Relaxed crystal structures

TmY15O24 (C2), relaxed in r2SCAN:
{"group": "C2", "cell": {"a": 14.977, "b": 10.595, "c": 10.595, "beta": 134.96}, "sites": [["Tm", "2a", 0, 0.0001, 0], ["Y", "2a", 0, 0.4992, 0], ["Y", "2b", 0, 0.4342, 0.5], ["Y", "2b", 0, 0.9344, 0.5], ["Y", "4c", 0.0002, 0.2163, 0.2497], ["Y", "4c", 0.0006, 0.7176, 0.2499], ["Y", "4c", 0.217, 0.9672, 0.9676], ["Y", "4c", 0.2179, 0.4667, 0.4683], ["Y", "4c", 0.2494, 0.7175, 0.2169], ["Y", "4c", 0.2497, 0.2163, 0.2817], ["O", "4c", 0.0966, 0.8486, 0.9892], ["O", "4c", 0.0985, 0.087, 0.7078], ["O", "4c", 0.0985, 0.3465, 0.2077], ["O", "4c", 0.0985, 0.5871, 0.4891], ["O", "4c", 0.1285, 0.074, 0.278], ["O", "4c", 0.1301, 0.3576, 0.782], ["O", "4c", 0.1298, 0.5767, 0.9779], ["O", "4c", 0.13, 0.8576, 0.4788], ["O", "4c", 0.1389, 0.1176, 0.0201], ["O", "4c", 0.1407, 0.3148, 0.5204], ["O", "4c", 0.1412, 0.6182, 0.2613], ["O", "4c", 0.1411, 0.8149, 0.762]]}

NdTm3S6 (P21/m), relaxed in r2SCAN:
{"group": "P2_1/m", "cell": {"a": 10.956, "b": 3.937, "c": 11.219, "beta": 108.9}, "sites": [["Nd", "2e", 0.0495, 0.25, 0.1957], ["Tm", "2e", 0.1614, 0.25, 0.5871], ["Tm", "2e", 0.4419, 0.25, 0.333], ["Tm", "2e", 0.6798, 0.25, 0.0017], ["S", "2e", 0.1193, 0.25, 0.9637], ["S", "2e", 0.394, 0.25, 0.558], ["S", "2e", 0.4775, 0.25, 0.1118], ["S", "2e", 0.7332, 0.25, 0.7714], ["S", "2e", 0.8019, 0.25, 0.2513], ["S", "2e", 0.9183, 0.25, 0.5925]]}

Sr3Tm2Ge3O12 (Ia-3d), relaxed in r2SCAN:
{"group": "Ia-3d", "cell": {"a": 13.027}, "sites": [["Sr", "24c", 0.125, 0, 0.25], ["Tm", "16a", 0, 0, 0], ["Ge", "24d", 0.375, 0, 0.25], ["O", "96h", 0.0392, 0.0507, 0.6573]]}

Tm3B5O12 (Pmna), relaxed in PBEsol:
{"group": "Pmna", "cell": {"a": 12.727, "b": 4.561, "c": 12.4}, "sites": [["Tm", "4e", 0.1322, 0, 0], ["Tm", "8i", 0.1354, -0.0023, 0.3061], ["B", "4f", 0.3383, 0.5, 0], ["B", "4h", 0, 0.4568, 0.6267], ["B", "4h", 0, 0.4631, 0.8505], ["B", "8i", 0.202, 0.4674, 0.1507], ["O", "4g", 0.25, 0.3395, 0.25], ["O", "4h", 0, 0.2413, 0.9305], ["O", "4h", 0, 0.2383, 0.3599], ["O", "4h", 0, 0.3032, 0.7389], ["O", "8i", 0.0949, 0.3378, 0.145], ["O", "8i", 0.0961, 0.3341, 0.5746], ["O", "8i", 0.2041, 0.22, 0.8483], ["O", "8i", 0.2333, 0.3073, 0.4357]]}

Cs2LiTmCl6 (Fm-3m), relaxed in r2SCAN:
{"group": "Fm-3m", "cell": {"a": 10.429}, "sites": [["Cs", "8c", 0.25, 0.25, 0.25], ["Li", "4a", 0, 0, 0], ["Tm", "4b", 0.5, 0.5, 0.5], ["Cl", "24e", 0.2512, 0, 0]]}

Cs2NaTmCl6 (Fm-3m), relaxed in r2SCAN:
{"group": "Fm-3m", "cell": {"a": 10.679}, "sites": [["Cs", "8c", 0.25, 0.25, 0.25], ["Na", "4a", 0, 0, 0], ["Tm", "4b", 0.5, 0.5, 0.5], ["Cl", "24e", 0.2576, 0, 0]]}
